Relaxed point defects in CaSc2O4 (Pnma)

Each is one defect in a periodic cell, named by the atoms that it adds and removes. Nearby atoms may have rearranged, and its site needn't be the most stable one. Unless it was free, the lattice is the bulk crystal's, which may come from another functional.

One Sc vacancy (Ca16O64Sc31, net moment 1 μB), relaxed in r2SCAN:
111
Lattice="-9.4398 -6.2752 0 18.8795 0 0 9.4398 12.5503 11.0948" pbc="T T T"
O 1.159 -3.935 0.242
O 10.571 -3.896 0.255
O 1.141 -0.793 0.254
O 10.583 -0.796 0.257
O -5.484 -3.889 0.836
O 3.958 -3.922 0.844
O 3.949 -0.82 0.842
O 13.402 -0.782 0.843
Sc -0.766 -3.933 1.182
Sc 8.644 -3.942 1.167
Sc 5.364 -2.352 1.222
Sc -0.782 -0.788 1.17
Sc 8.656 -0.797 1.19
Sc -4.048 -2.358 1.254
Sc 5.252 0.783 1.282
Sc 14.832 0.789 1.273
Ca 11.79 -2.373 1.617
Ca 2.301 -2.356 1.68
Ca 11.75 0.782 1.702
O -2.777 -3.949 1.882
O 6.661 -3.913 1.872
O -2.766 -0.792 1.9
O 6.654 -0.764 1.889
Ca 1.998 0.782 2.085
O -0.335 0.784 2.326
O -0.225 -2.373 2.365
O 9.232 0.769 2.374
O 9.093 -2.402 2.507
O 13.942 0.787 3.146
O 4.609 -2.364 3.189
O -4.862 -2.342 3.183
O 4.458 0.789 3.197
O 2.071 -0.997 3.546
O 2.056 2.6 3.528
O 11.41 -0.746 3.636
O 11.432 2.321 3.635
Ca -2.139 0.659 3.834
Ca 16.375 4.007 3.768
Ca 7.005 0.788 3.854
Ca 6.978 3.85 3.859
Sc 19.668 3.997 4.246
Sc 10.082 0.847 4.278
Sc 13.402 2.347 4.328
Sc 10.074 4.052 4.267
Sc 3.911 -0.804 4.362
Sc 13.441 -0.767 4.357
Sc 3.911 2.374 4.363
O 8.672 -0.787 4.706
O 8.662 2.303 4.705
O 8.509 5.237 4.785
O -0.124 1.548 5.079
O 5.848 2.346 5.308
O 15.602 2.367 5.294
O 5.87 5.489 5.313
O 15.319 5.512 5.3
O 13.054 0.823 5.814
O 13.047 3.881 5.832
O 3.519 3.952 5.841
O 3.469 0.782 5.868
O 0.583 0.96 6.069
O 0.671 3.887 6.332
O 10.215 3.926 6.38
O 19.653 7.06 6.375
Sc 5.451 3.93 6.744
Sc 14.939 3.931 6.736
Sc 5.527 7.065 6.723
Sc 14.896 7.067 6.734
Sc 8.797 2.344 6.773
Sc 8.686 5.384 6.761
Sc 18.22 5.542 6.769
Sc -0.749 2.479 6.978
Ca 11.872 2.344 7.223
Ca 2.435 2.406 7.266
Ca 11.898 5.422 7.281
Ca 2.416 5.526 7.254
O 16.915 7.073 7.444
O 7.471 3.905 7.485
O 16.918 3.978 7.543
O 7.524 7.055 7.493
O 14.361 5.484 7.944
O 14.343 8.634 7.946
O 4.952 5.512 7.959
O 23.848 8.631 7.951
O 9.758 5.538 8.586
O 19.129 5.492 8.67
O 9.706 8.614 8.658
O 19.097 8.626 8.683
O 12.205 7.059 9.182
O 21.641 7.066 9.159
O 12.194 10.201 9.175
O 21.642 10.198 9.189
Ca 7.089 5.503 9.417
Ca 16.575 5.5 9.398
Ca 16.569 8.627 9.387
Ca 7.052 8.615 9.497
Sc 4.035 5.497 9.865
Sc 13.513 5.497 9.865
Sc 10.212 7.042 9.921
Sc 19.654 7.067 9.933
Sc 13.494 8.624 9.861
Sc 22.91 8.627 9.858
Sc 10.198 10.22 9.922
Sc 19.619 10.198 9.878
O 14.903 10.196 10.242
O 5.44 7.06 10.283
O 14.907 7.064 10.259
O 24.347 10.203 10.261
O 8.282 7.038 10.804
O 17.702 7.058 10.775
O 8.265 10.171 10.793
O 17.706 10.23 10.795
